Relaxed crystal structures

Na2Cu2ZrS4 (C2/m), relaxed in r2SCAN:
{"group": "C2/m", "cell": {"a": 13.676, "b": 3.728, "c": 7.07, "beta": 112.47}, "sites": [["Na", "4i", 0.138, 0, 0.559], ["Cu", "4i", 0.3201, 0, 0.0116], ["Zr", "2a", 0, 0, 0], ["S", "4i", 0.2045, 0, 0.2007], ["S", "4i", 0.4892, 0, 0.247]]}

NaCu4Te3 (R3m), relaxed in r2SCAN:
{"group": "R3m", "cell": {"a": 4.179, "c": 34.991}, "sites": [["Te", "3a", 0, 0, 0], ["Te", "3a", 0, 0, 0.4385], ["Te", "3a", 0, 0, 0.5618], ["Cu", "3a", 0, 0, 0.0759], ["Cu", "3a", 0, 0, 0.9237], ["Cu", "3a", 0, 0, 0.3664], ["Cu", "3a", 0, 0, 0.6339], ["Na", "3a", 0, 0, 0.1675]]}

NaCu2Ti2Te4 (R3m), relaxed in r2SCAN:
{"group": "R3m", "cell": {"a": 4.145, "c": 44.048}, "sites": [["Te", "3a", 0, 0, 0.4489], ["Te", "3a", 0, 0, 0.5487], ["Te", "3a", 0, 0, 0.7082], ["Te", "3a", 0, 0, 0.2893], ["Cu", "3a", 0, 0, 0.3476], ["Cu", "3a", 0, 0, 0.6499], ["Ti", "3a", 0, 0, 0.0809], ["Ti", "3a", 0, 0, 0.9165], ["Na", "3a", 0, 0, 0.1659]]}

NaCu2Ti2Te4 (R3m), no spin, relaxed in r2SCAN:
{"group": "R3m", "cell": {"a": 3.996, "c": 45.252}, "sites": [["Te", "3a", 0, 0, 0.4489], ["Te", "3a", 0, 0, 0.5477], ["Te", "3a", 0, 0, 0.7087], ["Te", "3a", 0, 0, 0.2879], ["Cu", "3a", 0, 0, 0.3453], ["Cu", "3a", 0, 0, 0.6513], ["Ti", "3a", 0, 0, 0.0805], ["Ti", "3a", 0, 0, 0.9161], ["Na", "3a", 0, 0, 0.1649]]}

NaCu4Te2Se (R3m), relaxed in r2SCAN:
{"group": "R3m", "cell": {"a": 4.117, "c": 34.144}, "sites": [["Se", "3a", 0, 0, 0], ["Te", "3a", 0, 0, 0.436], ["Te", "3a", 0, 0, 0.5642], ["Cu", "3a", 0, 0, 0.0731], ["Cu", "3a", 0, 0, 0.9266], ["Cu", "3a", 0, 0, 0.3606], ["Cu", "3a", 0, 0, 0.6396], ["Na", "3a", 0, 0, 0.1672]]}

NaCu4Te3 (P-6m2), relaxed in r2SCAN:
{"group": "P-6m2", "cell": {"a": 4.184, "c": 11.657}, "sites": [["Te", "1a", 0, 0, 0], ["Cu", "2g", 0, 0, 0.23], ["Cu", "2h", "1/3", "2/3", 0.1036], ["Te", "2h", "1/3", "2/3", 0.3177], ["Na", "1f", "2/3", "1/3", 0.5]]}

Na2Cu4Te3 (P-3m1), relaxed in r2SCAN:
{"group": "P-3m1", "cell": {"a": 4.502, "c": 11.431}, "sites": [["Te", "1a", 0, 0, 0], ["Te", "2d", "1/3", "2/3", 0.2935], ["Cu", "2c", 0, 0, 0.2371], ["Cu", "2d", "1/3", "2/3", 0.0531], ["Na", "2d", "1/3", "2/3", 0.5855]]}

NaCu2Ni2Te3 (P-6m2), relaxed in r2SCAN:
{"group": "P-6m2", "cell": {"a": 4.063, "c": 11.663}, "sites": [["Te", "1a", 0, 0, 0], ["Cu", "2g", 0, 0, 0.2219], ["Ni", "2h", "1/3", "2/3", 0.1022], ["Te", "2h", "1/3", "2/3", 0.3136], ["Na", "1b", 0, 0, 0.5]]}
